Relaxed structures from a DFT study of interstitial H in amorphous Ga-Zn oxide (Ga:Zn = 2:1)

They can include metastable forms and reference structures, such as a clean host or a free molecule. Learned potentials proposed many of the starting structures, and made any amorphous part.

A periodic cell (Ga48HO96Zn24, charge +1), relaxed in r2SCAN:
169
Lattice="12.8389 0 0 0 12.8389 0 0 0 12.8389" pbc="T T T"
O 1.461 4.011 0.086
Zn 9.259 7.842 0.073
O 11.213 10.775 0.19
Ga 12.462 3.986 0.301
Zn 4.434 8.186 0.253
O 11.823 2.21 0.424
O 0.702 12.531 0.408
O 5.211 12.253 0.541
O 4.75 6.292 0.594
O 5.857 9.511 0.636
O 6.936 4.589 0.776
Ga 10.055 1.41 0.88
Zn 3.354 11.325 0.9
O 9.178 12.523 0.913
Zn 2.716 2.785 0.987
O 7.686 7.59 1.241
O 3.159 9.236 1.279
Ga 7.235 2.837 1.357
O 10.733 8.075 1.426
Ga 12.77 0.956 1.454
Ga 11.893 6.666 1.457
Ga 1.395 8.848 1.673
O 9.015 2.673 1.759
O 11.691 4.843 1.795
Ga 11.29 9.828 1.752
Ga 7.391 5.941 1.981
Ga 6.958 9.065 2.087
O 1.292 1.935 2.174
O 3.88 3.797 2.224
Ga 4.386 5.596 2.221
O 0.702 7.155 2.2
O 11.175 0.73 2.403
O 0.192 10.127 2.37
O 7.36 10.867 2.397
Zn 5.752 11.969 2.487
Ga 8.929 11.777 2.602
Zn 10.14 4.021 2.677
O 9.009 5.612 2.786
O 3.822 11.509 2.838
O 6.366 2.404 2.952
O 10.197 10.546 3.026
Zn 3.918 9.491 3.118
O 5.986 5.807 3.155
O 3.3 6.548 3.314
Ga 1.567 6.086 3.423
O 5.664 8.859 3.472
Ga 4.735 2.983 3.661
O 8.696 0.362 3.817
Ga 1.699 2.512 3.813
O 2.144 9.166 3.8
Ga 10.391 1.198 4.024
O 1.327 4.329 3.952
O 8.287 8.385 3.994
Ga 0.937 10.573 4.06
O 5.648 0.093 4.166
O 3.354 1.746 4.17
Ga 9.192 6.78 4.186
Ga 7.079 1.237 4.31
O 10.312 2.997 4.327
Ga 3.597 12.667 4.33
O 10.861 7.561 4.399
O 1.632 12.27 4.387
Zn 10.348 9.539 4.694
Zn 5.178 5.999 4.908
Ga 6.786 8.81 4.94
H 12.355 2.37 5.05
O 4.891 4.056 5.129
O 0.907 6.574 5.133
O 12.34 10.27 5.18
O 0.46 2.407 5.307
Zn 2.403 7.978 5.339
O 11.383 0.465 5.362
Zn 8.919 3.598 5.571
O 8.784 5.627 5.598
Ga 11.988 6.871 5.622
Zn 0.413 0.224 5.702
O 7.35 2.4 5.678
Ga 0.646 4.418 5.732
O 6.43 7.283 6.024
O 6.767 10.292 6
O 3.8 6.847 6.085
O 3.908 12.084 6.121
O 11.78 5.091 6.165
O 9.77 10.457 6.239
Zn 10.65 12.034 6.513
Zn 5.766 3.273 6.627
O 1.76 9.26 6.561
Ga 0.004 9.596 6.808
Ga 7.939 6.558 6.948
Ga 5.374 11.143 6.861
O 1.913 4.296 6.99
O 11.915 7.979 7.102
Ga 3.192 5.608 7.287
Zn 5.05 7.938 7.276
O 8.887 8.086 7.274
Zn 8.278 10.033 7.29
O 1.212 0.154 7.407
O 9.586 3.395 7.431
Ga 3.039 0.039 7.571
O 4.571 9.697 7.639
Ga 10.894 4.605 7.817
O 3.809 1.616 7.98
O 4.378 4.385 7.95
Zn 2.677 9.732 8.086
O 5.928 12.339 8.15
Ga 10.453 7.849 8.225
O 12.829 10.558 8.315
O 6.526 2.978 8.418
O 7.521 5.562 8.389
O 10.969 12.327 8.361
Zn 2.87 3.157 8.495
O 2.232 6.535 8.57
Ga 8.339 2.911 8.707
O 12.448 4.163 8.65
Zn 5.535 1.35 8.813
O 10.216 6.088 8.789
O 4.911 6.953 8.94
O 2.776 11.611 9.006
Zn 5.819 4.835 9.104
O 7.803 10.51 9.107
Ga 0.876 12.163 9.117
Ga 0.843 5.463 9.191
O 8.396 1.179 9.424
O 10.416 9.19 9.505
Ga 11.364 10.83 9.52
Ga 10.091 0.489 9.604
Zn 0.143 2.511 9.656
O 11.117 1.99 9.835
Ga 6.55 11.737 9.799
O 2.576 9.089 9.923
O 1.807 3.967 9.954
Ga 8.542 5.876 10.018
O 12.643 6.76 10.016
Ga 3.321 7.39 9.995
O 7.819 7.777 10.001
O 1.165 0.949 10.056
O 8.881 3.983 10.169
Ga 6.09 7.412 10.332
Ga 8.683 9.39 10.255
Ga 3.445 10.605 10.544
O 5.729 0.648 10.608
O 12.837 11.307 10.617
O 10.124 11.8 10.674
O 5.28 10.701 10.753
O 6.538 5.618 10.853
Ga 10.219 3.036 11.047
Ga 11.354 6.062 11.139
O 4.684 8.038 11.229
O 2.385 6.463 11.322
Zn 7.664 1.077 11.389
O 11.512 4.232 11.527
O 9.618 6.495 11.497
Ga 2.552 4.639 11.556
Zn 0.83 7.652 11.581
O 7.555 11.84 11.584
O 4.257 4.016 11.692
Zn 1.888 0.433 11.753
O 9.4 1.729 12.008
O 2.651 11.408 11.964
O 8.844 9.573 12.076
Ga 5.016 1.003 12.315
Ga 9.481 11.336 12.322
Ga 5.603 5.023 12.35
Ga 0.158 10.944 12.402
Ga 6.152 10.944 12.422
O 12.452 6.421 12.588
O 3.297 1.406 12.659
O 6.524 1.941 12.797
O 0.711 9.177 12.753

A periodic cell (Ga48HO96Zn24, charge +1), relaxed in HSE06:
169
Lattice="12.8389 0 0 0 12.8389 0 0 0 12.8389" pbc="T T T"
O 1.446 4.002 0.082
Zn 9.278 7.85 0.065
Zn 4.427 8.188 0.231
O 11.215 10.757 0.226
Ga 12.453 3.956 0.302
O 11.832 2.181 0.426
O 0.698 12.51 0.427
O 5.226 12.283 0.523
O 4.775 6.308 0.598
O 5.835 9.553 0.604
O 6.927 4.613 0.774
Ga 10.061 1.42 0.867
Zn 3.378 11.322 0.896
O 9.211 12.529 0.908
Zn 2.685 2.783 1.022
Ga 7.231 2.861 1.346
O 7.707 7.633 1.266
O 3.15 9.216 1.279
Ga 11.914 6.655 1.445
O 10.75 8.061 1.431
Ga 12.774 0.941 1.473
Ga 1.394 8.798 1.635
O 9.011 2.687 1.714
O 11.682 4.839 1.772
Ga 11.297 9.804 1.783
Ga 7.366 5.976 1.97
Ga 6.937 9.118 2.027
O 1.272 1.932 2.212
O 3.921 3.798 2.184
Ga 4.386 5.598 2.21
O 0.731 7.107 2.184
O 11.176 0.743 2.421
O 0.205 10.045 2.406
O 7.406 10.886 2.37
Zn 5.791 11.988 2.458
Zn 10.109 4.041 2.644
Ga 8.973 11.808 2.603
O 8.974 5.626 2.78
O 3.881 11.498 2.817
O 6.387 2.417 2.949
O 10.208 10.544 3.044
O 5.976 5.841 3.148
Zn 3.944 9.494 3.096
O 3.285 6.492 3.323
Ga 1.555 6.022 3.444
O 5.706 8.88 3.443
Ga 4.739 2.989 3.636
O 8.738 0.377 3.832
O 2.208 9.172 3.839
Ga 1.667 2.425 3.887
Ga 10.429 1.266 4.037
O 1.323 4.275 4.01
Ga 1.04 10.585 4.005
O 5.681 0.098 4.141
O 3.383 1.744 4.134
O 8.33 8.377 4.102
Ga 9.194 6.731 4.207
Ga 7.104 1.246 4.3
O 10.202 3.041 4.297
O 1.717 12.296 4.285
Ga 3.653 12.68 4.301
O 10.845 7.544 4.405
Zn 10.013 9.452 4.656
Zn 5.147 5.986 4.901
Ga 6.769 8.813 4.943
O 4.896 4.049 5.107
O 0.89 6.61 5.091
Zn 2.381 7.954 5.346
O 12.568 10.655 5.316
O 11.458 0.614 5.408
O 0.528 2.379 5.407
H 12.504 1.887 5.452
Zn 8.87 3.599 5.589
O 8.75 5.626 5.622
Ga 11.998 6.869 5.612
O 7.32 2.379 5.692
Zn 0.407 12.615 5.721
Ga 0.575 4.289 5.762
O 6.412 7.295 6.016
O 6.771 10.306 5.986
O 3.79 6.834 6.093
O 3.927 12.105 6.109
O 11.775 5.104 6.182
O 9.781 10.516 6.183
Zn 10.63 12.114 6.468
Zn 5.737 3.257 6.62
O 1.734 9.153 6.639
Ga 0.018 9.634 6.819
Ga 7.923 6.594 6.95
Ga 5.383 11.157 6.854
O 11.87 8.051 7.034
O 1.828 4.356 7.056
Ga 3.163 5.617 7.295
Zn 5.03 7.926 7.277
O 8.872 8.125 7.256
Zn 8.3 10.088 7.272
O 1.212 0.11 7.402
O 9.563 3.399 7.437
Ga 3.033 0.046 7.552
O 4.576 9.702 7.595
Ga 10.867 4.614 7.814
O 4.357 4.388 7.927
O 3.795 1.614 7.988
Zn 2.703 9.729 8.088
O 5.944 12.346 8.142
Ga 10.441 7.878 8.194
O 12.818 10.587 8.331
O 10.87 12.3 8.341
O 6.512 2.99 8.421
O 7.503 5.602 8.389
Zn 2.859 3.167 8.485
O 2.24 6.526 8.608
Ga 8.321 2.914 8.709
O 12.402 4.146 8.662
O 10.195 6.118 8.74
Zn 5.523 1.353 8.821
O 4.906 6.952 8.943
O 2.795 11.609 8.998
Zn 5.806 4.844 9.086
Ga 0.834 5.428 9.15
O 7.825 10.532 9.101
Ga 0.905 12.146 9.133
O 8.38 1.191 9.431
O 10.414 9.205 9.484
Ga 11.354 10.849 9.515
Ga 10.065 0.486 9.605
Zn 0.122 2.489 9.656
O 11.1 1.974 9.835
Ga 6.567 11.751 9.786
O 2.599 9.094 9.93
O 1.786 3.959 9.957
Ga 8.542 5.893 10.002
O 12.639 6.718 9.997
Ga 3.322 7.387 10.01
O 7.816 7.792 10.003
O 1.162 0.933 10.059
O 8.888 4 10.148
Ga 8.687 9.397 10.243
Ga 6.093 7.404 10.32
Ga 3.46 10.614 10.536
O 5.722 0.653 10.614
O 12.833 11.302 10.627
O 5.293 10.715 10.727
O 10.147 11.817 10.695
O 6.537 5.623 10.85
Ga 10.206 3.037 11.03
Ga 11.358 6.046 11.136
O 4.699 8.046 11.216
Zn 7.654 1.086 11.401
O 2.399 6.472 11.352
O 11.49 4.223 11.547
O 9.627 6.505 11.472
Zn 0.822 7.642 11.55
Ga 2.532 4.641 11.553
O 7.564 11.848 11.572
O 4.247 4.05 11.669
Zn 1.889 0.427 11.765
O 9.398 1.738 12
O 2.687 11.418 11.96
O 8.863 9.58 12.06
Ga 5.004 1.034 12.309
Ga 5.595 5.034 12.341
Ga 9.498 11.332 12.327
Ga 0.137 10.937 12.407
Ga 6.143 10.982 12.389
O 12.441 6.442 12.571
O 3.288 1.429 12.661
O 0.713 9.175 12.739
O 6.51 1.97 12.792

A periodic cell (Ga48HO96Zn24, charge +1), relaxed in r2SCAN:
169
Lattice="12.8389 0 0 0 12.8389 0 0 0 12.8389" pbc="T T T"
O 1.475 3.997 0.052
Zn 9.298 7.823 0.055
Zn 4.451 8.194 0.242
O 11.217 10.766 0.194
Ga 12.489 3.983 0.268
O 11.825 2.212 0.45
O 0.683 12.541 0.426
O 5.204 12.225 0.534
O 4.78 6.304 0.583
O 5.901 9.482 0.643
O 6.941 4.576 0.744
Ga 10.106 1.384 0.887
Zn 3.342 11.329 0.901
O 9.23 12.528 0.932
Zn 2.734 2.792 0.982
O 7.725 7.563 1.22
Ga 7.079 2.834 1.335
O 3.182 9.25 1.262
Ga 11.986 6.714 1.411
O 10.768 8.07 1.422
Ga 12.806 0.978 1.496
Ga 1.424 8.863 1.689
O 8.918 2.641 1.806
O 11.786 4.883 1.781
Ga 11.306 9.829 1.759
Ga 7.414 5.924 1.962
Ga 7.007 9.035 2.102
O 1.326 1.974 2.169
O 3.967 3.786 2.16
Ga 4.411 5.597 2.202
O 0.784 7.144 2.175
O 0.203 10.137 2.376
O 7.392 10.86 2.366
O 11.194 0.803 2.457
Zn 5.759 11.927 2.482
Ga 8.947 11.775 2.628
H 8.959 2.552 2.789
Zn 10.377 4.219 2.82
O 9.034 5.606 2.788
O 3.821 11.519 2.824
O 6.394 2.387 2.988
O 10.215 10.541 3.041
O 6.018 5.789 3.14
Zn 3.937 9.508 3.103
O 3.343 6.511 3.338
Ga 1.588 6.086 3.483
O 5.669 8.867 3.46
Ga 4.748 2.993 3.654
O 8.716 0.379 3.821
Ga 1.724 2.491 3.847
O 2.164 9.211 3.776
O 8.245 8.377 3.939
O 1.327 4.343 4.008
Ga 10.456 1.188 4.122
O 3.42 1.723 4.095
Ga 0.942 10.604 4.078
O 5.673 0.012 4.176
O 9.943 2.958 4.172
Ga 9.165 6.793 4.192
Ga 3.585 12.66 4.323
Ga 7.061 1.169 4.366
O 10.839 7.526 4.436
O 1.626 12.295 4.399
Zn 10.42 9.519 4.704
Zn 5.116 6.026 4.865
Ga 6.774 8.817 4.938
O 4.853 4.08 5.111
O 0.922 6.742 5.089
O 12.344 10.231 5.18
O 0.643 2.311 5.312
Zn 2.401 8.052 5.338
O 11.357 0.455 5.459
Zn 8.74 3.617 5.597
O 8.726 5.623 5.584
Ga 12.028 6.824 5.616
Zn 0.428 0.406 5.709
O 7.236 2.356 5.727
Ga 0.561 4.106 5.765
O 6.407 7.294 6.01
O 6.766 10.299 5.996
O 11.773 5.027 6.117
O 3.777 6.88 6.082
O 3.907 12.091 6.122
O 9.769 10.409 6.24
Zn 10.677 11.958 6.538
O 1.791 9.353 6.554
Zn 5.644 3.259 6.65
Ga 0.02 9.576 6.816
Ga 7.902 6.564 6.943
Ga 5.37 11.149 6.856
O 1.739 4.42 7.123
O 11.929 7.95 7.094
Ga 3.137 5.644 7.262
Zn 5.035 7.94 7.276
O 8.867 8.08 7.254
Zn 8.264 10.025 7.292
O 1.199 0.111 7.423
O 9.524 3.372 7.402
Ga 3.019 0.039 7.564
O 4.589 9.704 7.663
Ga 10.845 4.584 7.773
O 3.793 1.632 7.944
O 4.326 4.399 7.903
Zn 2.69 9.746 8.108
O 5.937 12.341 8.144
Ga 10.446 7.848 8.189
O 12.823 10.522 8.336
O 6.476 2.986 8.444
O 7.498 5.551 8.373
O 10.973 12.304 8.378
Zn 2.845 3.162 8.495
O 2.245 6.566 8.591
Ga 8.291 2.914 8.71
O 12.355 4.111 8.665
O 10.193 6.082 8.736
Zn 5.509 1.337 8.808
O 4.923 6.943 8.939
O 2.789 11.625 9.027
Zn 5.775 4.86 9.082
Ga 0.829 5.413 9.055
O 7.81 10.521 9.115
Ga 0.873 12.148 9.124
O 8.385 1.189 9.462
O 10.415 9.177 9.49
Ga 11.369 10.811 9.539
Ga 10.071 0.463 9.591
Zn 0.101 2.493 9.667
Ga 6.54 11.733 9.8
O 11.09 1.938 9.924
O 1.775 3.97 9.934
O 2.577 9.096 9.941
Ga 8.54 5.882 9.991
O 12.668 6.711 9.961
Ga 3.328 7.393 10
O 7.829 7.781 9.973
O 1.145 0.947 10.058
O 8.877 3.991 10.143
Ga 8.692 9.387 10.25
Ga 6.103 7.422 10.322
O 5.723 0.619 10.595
Ga 3.447 10.613 10.559
O -0.001 11.302 10.632
O 10.118 11.794 10.689
O 6.554 5.631 10.84
O 5.285 10.7 10.769
Ga 10.183 3.047 11.058
Ga 11.378 6.046 11.088
O 4.703 8.056 11.218
Zn 7.662 1.065 11.407
O 2.423 6.489 11.36
O 11.496 4.223 11.534
Ga 2.539 4.658 11.517
O 9.645 6.494 11.458
Zn 0.85 7.655 11.54
O 4.257 4.05 11.622
O 7.567 11.843 11.614
Zn 1.854 0.441 11.757
O 2.632 11.417 11.97
O 9.305 1.874 12.135
O 8.854 9.558 12.072
Ga 4.979 0.948 12.286
Ga 5.593 5.044 12.315
Ga 9.484 11.318 12.335
Ga 0.171 10.937 12.417
Ga 6.171 10.918 12.434
O 12.475 6.417 12.54
O 3.282 1.41 12.633
O 6.466 1.913 12.779
O 0.716 9.166 12.759

A periodic cell (Ga48HO96Zn24, charge +1), relaxed in HSE06:
169
Lattice="12.8389 0 0 0 12.8389 0 0 0 12.8389" pbc="T T T"
O 1.464 3.991 0.046
Zn 9.295 7.828 0.062
Zn 4.467 8.194 0.246
O 11.219 10.752 0.196
Ga 12.484 3.98 0.276
O 0.663 12.539 0.409
O 11.819 2.215 0.456
O 5.206 12.223 0.535
O 4.779 6.301 0.591
O 5.91 9.486 0.645
O 6.931 4.577 0.752
Ga 10.104 1.383 0.886
Zn 3.353 11.324 0.898
O 9.245 12.521 0.927
Zn 2.734 2.787 0.971
O 7.724 7.569 1.231
Ga 7.078 2.836 1.336
O 3.181 9.25 1.264
Ga 11.997 6.715 1.413
O 10.782 8.068 1.421
Ga 12.804 0.977 1.486
Ga 1.426 8.863 1.684
O 8.917 2.637 1.805
O 11.784 4.888 1.779
Ga 11.315 9.824 1.761
Ga 7.405 5.93 1.963
Ga 7.007 9.04 2.111
O 1.326 1.961 2.164
O 3.966 3.779 2.162
Ga 4.409 5.586 2.202
O 0.793 7.145 2.172
O 11.195 0.803 2.447
O 0.209 10.127 2.379
O 7.399 10.863 2.361
Zn 5.764 11.927 2.491
Ga 8.953 11.773 2.622
H 8.966 2.55 2.783
Zn 10.358 4.231 2.806
O 9.019 5.614 2.795
O 3.828 11.526 2.831
O 6.394 2.387 2.984
O 10.217 10.537 3.032
O 6.01 5.796 3.135
Zn 3.933 9.52 3.102
O 3.339 6.486 3.34
Ga 1.585 6.081 3.479
O 5.67 8.887 3.463
Ga 4.746 2.983 3.649
O 8.722 0.378 3.809
Ga 1.721 2.493 3.835
O 2.171 9.209 3.789
O 8.227 8.372 3.937
O 1.315 4.339 3.995
Ga 10.461 1.187 4.11
O 3.413 1.723 4.09
Ga 0.948 10.595 4.078
O 5.678 0.03 4.174
O 9.949 2.954 4.158
Ga 9.157 6.801 4.196
Ga 3.583 12.663 4.325
Ga 7.071 1.174 4.358
O 1.632 12.281 4.406
O 10.827 7.527 4.452
Zn 10.438 9.539 4.711
Zn 5.105 6.018 4.863
Ga 6.769 8.821 4.939
O 4.869 4.067 5.101
O 0.909 6.733 5.077
O 12.361 10.213 5.178
O 0.638 2.313 5.293
Zn 2.383 8.039 5.347
O 11.357 0.446 5.442
Zn 8.764 3.615 5.598
O 8.72 5.631 5.585
Ga 12.023 6.824 5.618
Zn 0.431 0.412 5.706
O 7.255 2.355 5.715
Ga 0.567 4.104 5.756
O 6.405 7.3 6.009
O 6.764 10.302 5.994
O 11.786 5.029 6.123
O 3.77 6.87 6.086
O 3.919 12.108 6.126
O 9.768 10.431 6.238
Zn 5.664 3.254 6.638
O 1.776 9.316 6.584
Zn 10.652 11.992 6.557
Ga 0.016 9.573 6.821
Ga 7.901 6.573 6.939
Ga 5.376 11.156 6.855
O 1.766 4.393 7.092
O 11.917 7.954 7.09
Ga 3.136 5.634 7.264
Zn 5.027 7.931 7.274
O 8.859 8.087 7.264
Zn 8.265 10.034 7.286
O 1.208 0.119 7.421
O 9.535 3.386 7.412
Ga 3.022 0.044 7.567
O 4.592 9.705 7.633
Ga 10.858 4.593 7.776
O 4.337 4.402 7.898
O 3.799 1.62 7.976
Zn 2.709 9.755 8.101
Ga 10.44 7.856 8.185
O 5.946 12.332 8.153
O 12.791 10.561 8.308
O 6.492 2.984 8.434
O 7.499 5.571 8.376
O 10.942 12.321 8.393
Zn 2.849 3.17 8.47
O 2.242 6.545 8.594
Ga 8.302 2.922 8.713
O 12.37 4.124 8.662
O 10.192 6.09 8.722
Zn 5.523 1.334 8.818
O 4.914 6.947 8.94
O 2.783 11.622 9.022
Zn 5.787 4.853 9.073
Ga 0.831 5.417 9.088
O 7.807 10.514 9.121
Ga 0.87 12.145 9.114
O 8.393 1.208 9.475
O 10.406 9.19 9.479
Ga 11.356 10.825 9.535
Ga 10.072 0.482 9.616
Zn 0.097 2.491 9.67
Ga 6.537 11.72 9.807
O 11.084 1.96 9.935
O 1.778 3.965 9.934
O 2.594 9.093 9.932
Ga 8.551 5.892 9.981
O 12.659 6.707 9.974
Ga 3.329 7.391 9.999
O 7.819 7.774 9.991
O 1.122 0.931 10.058
O 8.878 4.004 10.142
Ga 8.688 9.377 10.246
Ga 6.096 7.402 10.321
O 5.73 0.612 10.605
Ga 3.44 10.614 10.558
O 0 11.274 10.618
O 10.132 11.815 10.705
O 6.534 5.619 10.84
O 5.275 10.702 10.775
Ga 10.171 3.061 11.067
Ga 11.377 6.049 11.106
O 4.704 8.043 11.219
O 2.417 6.478 11.343
Zn 7.661 1.057 11.417
O 9.647 6.505 11.45
Ga 2.534 4.651 11.519
Zn 0.851 7.652 11.546
O 11.48 4.232 11.556
O 7.565 11.83 11.614
O 4.243 4.044 11.662
Zn 1.856 0.431 11.752
O 2.635 11.413 11.968
O 9.305 1.88 12.139
O 8.868 9.558 12.062
Ga 4.983 0.943 12.29
Ga 5.585 5.045 12.321
Ga 9.492 11.31 12.335
Ga 0.161 10.933 12.406
Ga 6.167 10.92 12.435
O 12.477 6.421 12.545
O 3.287 1.401 12.625
O 6.466 1.903 12.793
O 0.721 9.171 12.76

A periodic cell (Ga48HO96Zn24, charge +1), relaxed in r2SCAN:
169
Lattice="12.8389 0 0 0 12.8389 0 0 0 12.8389" pbc="T T T"
O 1.454 4.007 0.037
Zn 9.27 7.849 0.079
Zn 4.457 8.194 0.247
O 11.229 10.713 0.171
Ga 12.464 3.994 0.265
O 11.847 2.189 0.37
O 0.702 12.49 0.391
O 4.772 6.298 0.572
O 5.221 12.223 0.553
O 5.886 9.499 0.659
O 6.947 4.564 0.773
Ga 10.125 1.479 0.915
Zn 2.769 2.81 0.904
Zn 3.363 11.29 0.899
O 9.37 12.564 0.953
O 7.691 7.585 1.224
O 3.171 9.214 1.279
Ga 12.836 0.963 1.418
Ga 7.201 2.82 1.387
O 10.738 8.053 1.444
Ga 11.902 6.644 1.464
Ga 1.409 8.823 1.694
O 11.657 4.811 1.764
Ga 11.303 9.807 1.754
O 8.962 2.562 1.922
Ga 7.373 5.945 1.964
O 1.389 1.935 2.068
Ga 7.003 9.061 2.113
O 3.857 3.831 2.191
Ga 4.369 5.624 2.199
O 0.715 7.12 2.194
O 0.2 10.117 2.359
O 7.416 10.888 2.359
Zn 5.761 11.925 2.503
O 11.353 0.95 2.557
Ga 8.984 11.799 2.603
Zn 10.108 4.04 2.684
O 8.981 5.607 2.779
O 3.821 11.499 2.828
O 6.29 2.416 2.973
O 10.219 10.549 3.03
H 8.837 1.303 3.093
O 5.971 5.817 3.137
Zn 3.926 9.484 3.115
O 3.301 6.557 3.315
Ga 1.565 6.084 3.475
O 5.681 8.902 3.478
O 8.529 0.515 3.625
Ga 1.691 2.495 3.738
Ga 4.663 3.031 3.653
O 2.147 9.176 3.775
O 1.306 4.324 3.955
O 8.259 8.362 3.959
Ga 0.923 10.565 4.06
O 5.607 0.027 4.198
O 3.346 1.737 4.151
Ga 9.17 6.756 4.196
Ga 11.338 1.682 4.277
Ga 3.578 12.646 4.332
Ga 6.916 1.266 4.372
O 10.273 3.126 4.375
O 10.841 7.507 4.433
O 1.637 12.246 4.406
Zn 10.388 9.489 4.678
Zn 5.142 6.025 4.881
O 0.293 2.281 4.992
Ga 6.791 8.816 4.953
O 4.824 4.091 5.123
O 0.923 6.682 5.118
O 12.33 10.162 5.148
Zn 2.39 8.024 5.339
O 11.468 0.338 5.439
Zn 8.832 3.576 5.601
O 8.725 5.613 5.601
Ga 12.023 6.837 5.633
O 7.241 2.408 5.729
Ga 0.488 4.103 5.675
Zn 0.504 0.26 5.772
O 6.404 7.291 6.02
O 6.774 10.304 6.001
O 3.758 6.84 6.076
O 3.902 12.06 6.136
O 11.779 5.053 6.163
O 9.689 10.424 6.159
O 1.776 9.336 6.548
Zn 10.572 11.977 6.477
Zn 5.629 3.281 6.665
Ga 0.008 9.583 6.806
O 1.828 4.161 6.897
Ga 7.91 6.564 6.95
Ga 5.379 11.132 6.865
O 11.92 7.966 7.113
Ga 3.055 5.536 7.157
Zn 5.001 7.892 7.275
O 8.865 8.085 7.29
Zn 8.267 10.03 7.312
O 9.54 3.387 7.444
O 1.282 0.232 7.471
Ga 3.102 0.043 7.604
O 4.609 9.674 7.661
Ga 10.859 4.599 7.81
O 4.301 4.402 7.901
O 3.863 1.638 7.961
Zn 2.715 9.769 8.063
Ga 10.446 7.849 8.22
O 12.787 10.651 8.244
O 5.913 12.336 8.161
O 10.806 12.28 8.331
O 7.487 5.578 8.395
O 6.474 3.024 8.454
Zn 2.825 3.131 8.452
O 2.181 6.477 8.501
Ga 8.284 2.953 8.73
O 12.404 4.133 8.652
Zn 5.564 1.359 8.845
O 10.195 6.088 8.778
O 4.895 6.932 8.957
O 2.817 11.61 9.032
Zn 5.747 4.895 9.067
O 7.834 10.553 9.131
Ga 0.918 12.147 9.133
Ga 0.797 5.439 9.178
O 8.351 1.221 9.473
O 10.411 9.202 9.495
Ga 11.347 10.855 9.504
Ga 10.034 0.49 9.58
Zn 0.109 2.485 9.679
Ga 6.554 11.751 9.815
O 11.077 1.969 9.853
O 1.781 3.937 9.921
Ga 3.283 7.365 9.938
O 2.565 9.074 9.875
Ga 8.504 5.899 10.02
O 12.626 6.751 10.012
O 7.784 7.802 10.011
O 1.133 0.925 10.093
O 8.859 4.015 10.173
Ga 8.685 9.393 10.266
Ga 6.055 7.44 10.358
O 5.754 0.616 10.622
Ga 3.486 10.54 10.556
O 0.02 11.237 10.593
O 10.17 11.854 10.713
O 5.325 10.685 10.776
O 6.513 5.642 10.857
Ga 10.189 3.052 11.039
Ga 11.333 6.062 11.131
O 4.626 8.08 11.211
O 2.368 6.437 11.264
Zn 7.68 1.089 11.441
O 11.504 4.231 11.499
Ga 2.543 4.619 11.507
O 9.604 6.516 11.485
Zn 0.825 7.621 11.588
O 4.244 4.001 11.706
O 7.602 11.864 11.657
Zn 1.903 0.388 11.756
O 2.674 11.362 11.958
O 9.335 1.875 12.116
O 8.854 9.585 12.084
Ga 5.024 0.955 12.323
Ga 5.604 5.005 12.345
Ga 9.517 11.346 12.336
Ga 0.168 10.896 12.386
Ga 6.199 10.929 12.45
O 3.31 1.388 12.611
O 12.44 6.392 12.587
O 6.501 1.922 12.831
O 0.732 9.14 12.759
